Relaxed surfaces of HF2Tc3Li6N6 (P63/mcm)

Miller indices refer to the conventional cell with roughly a = 4.9 Å, c = 16.7 Å. A slab's termination, or an adsorbate's site, needn't be the most stable one. Unless it was free, the lattice is the bulk crystal's, which may come from another functional.

A (0001) slab (8 F, 4 H, 24 Li, 24 N and 12 Tc atoms), relaxed in r2SCAN with the first 36 atoms held:
72
Lattice="4.8884 0 0 0 8.467 0 0 0 31.1941" pbc="T T F"
Tc 0 0 12.526
Tc 2.444 1.411 12.526
Tc 0 2.822 12.526
Tc 2.444 4.233 12.526
Tc 0 5.645 12.526
Tc 2.444 7.056 12.526
N 3.26 0 13.754
N 0.814 1.411 13.754
N 3.259 2.823 13.754
N 0.815 4.233 13.754
N 3.259 5.644 13.754
N 0.814 7.056 13.754
Li 3.243 0 15.597
Li 0.823 1.425 15.597
Li 3.267 2.808 15.597
Li 0.798 4.233 15.597
Li 3.267 5.659 15.597
Li 0.823 7.042 15.597
H 0 0 16.715
F 2.444 1.411 16.715
F 0 2.822 16.715
H 2.444 4.233 16.715
F 0 5.645 16.715
F 2.444 7.056 16.715
Li 1.646 0 17.833
Li 4.066 1.425 17.833
Li 1.621 2.808 17.833
Li 4.09 4.233 17.833
Li 1.621 5.659 17.833
Li 4.066 7.042 17.833
N 1.629 0 19.676
N 4.074 1.411 19.676
N 1.63 2.823 19.676
N 4.073 4.233 19.676
N 1.63 5.644 19.676
N 4.074 7.056 19.676
H 1.351 0 7.185
Li 0.586 1.715 7.654
Li 0.586 6.752 7.654
Li 3.103 0 7.754
F 4.005 1.293 8.625
F 4.005 7.174 8.625
F 1.569 2.658 8.726
H 4.124 4.233 8.668
F 1.569 5.809 8.726
Li 2.418 4.233 9.321
Li 4.88 2.948 9.791
Li 4.88 5.519 9.791
Li 4.739 0 9.913
Li 2.527 1.644 9.895
Li 2.527 6.823 9.895
N 3.241 0 11.267
N 0.814 1.399 11.27
N 3.268 2.827 11.288
N 0.815 4.233 11.283
N 3.268 5.64 11.288
N 0.814 7.068 11.27
Tc 4.883 0 20.884
Tc 2.451 1.411 20.927
Tc 4.883 2.822 20.883
Tc 2.451 4.233 20.928
Tc 4.883 5.645 20.883
Tc 2.451 7.056 20.927
N 4.08 1.411 22.133
N 4.08 4.233 22.133
N 4.08 7.056 22.133
N 1.622 0 22.16
N 1.622 2.822 22.16
N 1.622 5.645 22.16
Li 0.806 1.411 23.185
Li 0.806 4.233 23.185
Li 0.806 7.056 23.185

A (0001) slab (8 F, 4 H, 24 Li, 24 N and 12 Tc atoms), relaxed in r2SCAN with the first 30 atoms held:
72
Lattice="4.8884 0 0 0 8.467 0 0 0 31.1941" pbc="T T F"
N 3.26 0 12.636
N 0.814 1.411 12.636
N 3.259 2.823 12.636
N 0.815 4.233 12.636
N 3.259 5.644 12.636
N 0.814 7.056 12.636
Li 3.243 0 14.479
Li 0.823 1.425 14.479
Li 3.267 2.808 14.479
Li 0.798 4.233 14.479
Li 3.267 5.659 14.479
Li 0.823 7.042 14.479
H 0 0 15.597
F 2.444 1.411 15.597
F 0 2.822 15.597
H 2.444 4.233 15.597
F 0 5.645 15.597
F 2.444 7.056 15.597
Li 1.646 0 16.715
Li 4.066 1.425 16.715
Li 1.621 2.808 16.715
Li 4.09 4.233 16.715
Li 1.621 5.659 16.715
Li 4.066 7.042 16.715
N 1.629 0 18.558
N 4.074 1.411 18.558
N 1.63 2.823 18.558
N 4.073 4.233 18.558
N 1.63 5.644 18.558
N 4.074 7.056 18.558
F 3.962 1.418 7.748
F 3.962 7.049 7.748
H 3.898 4.233 7.754
Li 4.653 0 8.548
Li 4.629 2.838 8.561
Li 4.629 5.629 8.561
Li 2.561 1.417 8.802
Li 2.519 4.233 8.84
Li 2.561 7.05 8.802
N 0.836 1.41 10.143
N 0.833 4.233 10.142
N 0.836 7.057 10.143
N 3.238 0 10.178
N 3.239 2.824 10.178
N 3.239 5.643 10.178
Tc 0.004 0 11.39
Tc 2.44 1.411 11.428
Tc 0.004 2.822 11.39
Tc 2.441 4.233 11.429
Tc 0.004 5.645 11.39
Tc 2.44 7.056 11.428
Tc 0.003 0 19.765
Tc 2.44 1.411 19.804
Tc 0.004 2.822 19.766
Tc 2.44 4.233 19.804
Tc 0.004 5.645 19.766
Tc 2.44 7.056 19.804
N 4.093 1.409 21.016
N 4.095 4.233 21.016
N 4.093 7.058 21.016
N 1.612 0 21.052
N 1.608 2.823 21.051
N 1.608 5.644 21.051
Li 4.814 0 22.354
Li 4.772 2.816 22.392
Li 4.772 5.651 22.392
Li 2.704 1.395 22.633
Li 2.679 4.233 22.646
Li 2.704 7.072 22.633
H 3.435 0 23.44
F 3.37 2.815 23.446
F 3.37 5.652 23.446

A (0001) slab (4 F, 2 H, 12 Li, 12 N and 6 Tc atoms), relaxed in r2SCAN with the first 15 atoms held:
36
Lattice="4.8884 0 0 -2.4442 4.2335 0 0 0 29.3513" pbc="T T F"
Li 1.646 0 11.518
Li -0.823 1.425 11.518
Li 1.621 2.808 11.518
H 0 0 12.636
F 2.444 1.411 12.636
F 0 2.822 12.636
Li 3.243 0 13.754
Li 0.823 1.425 13.754
Li -1.621 2.808 13.754
N 3.26 0 15.597
N 0.814 1.411 15.597
N -1.63 2.823 15.597
Tc 0 0 16.825
Tc 2.444 1.411 16.825
Tc 0 2.822 16.825
N 1.63 0 7.276
N -0.815 1.411 7.276
N 1.629 2.822 7.276
Tc 0 0 8.423
Tc 2.444 1.411 8.424
Tc 0 2.822 8.424
N 1.628 0 9.675
N -0.814 1.41 9.675
N 1.63 2.823 9.675
N 3.259 0 18.053
N 0.815 1.411 18.053
N -1.629 2.822 18.053
Li 3.252 0 19.894
Li 0.818 1.417 19.894
Li -1.626 2.817 19.894
H 0 0 21.002
F 2.444 1.411 21.029
F 0 2.822 21.029
Li 1.639 0 22.187
Li -0.82 1.419 22.187
Li 1.625 2.814 22.187
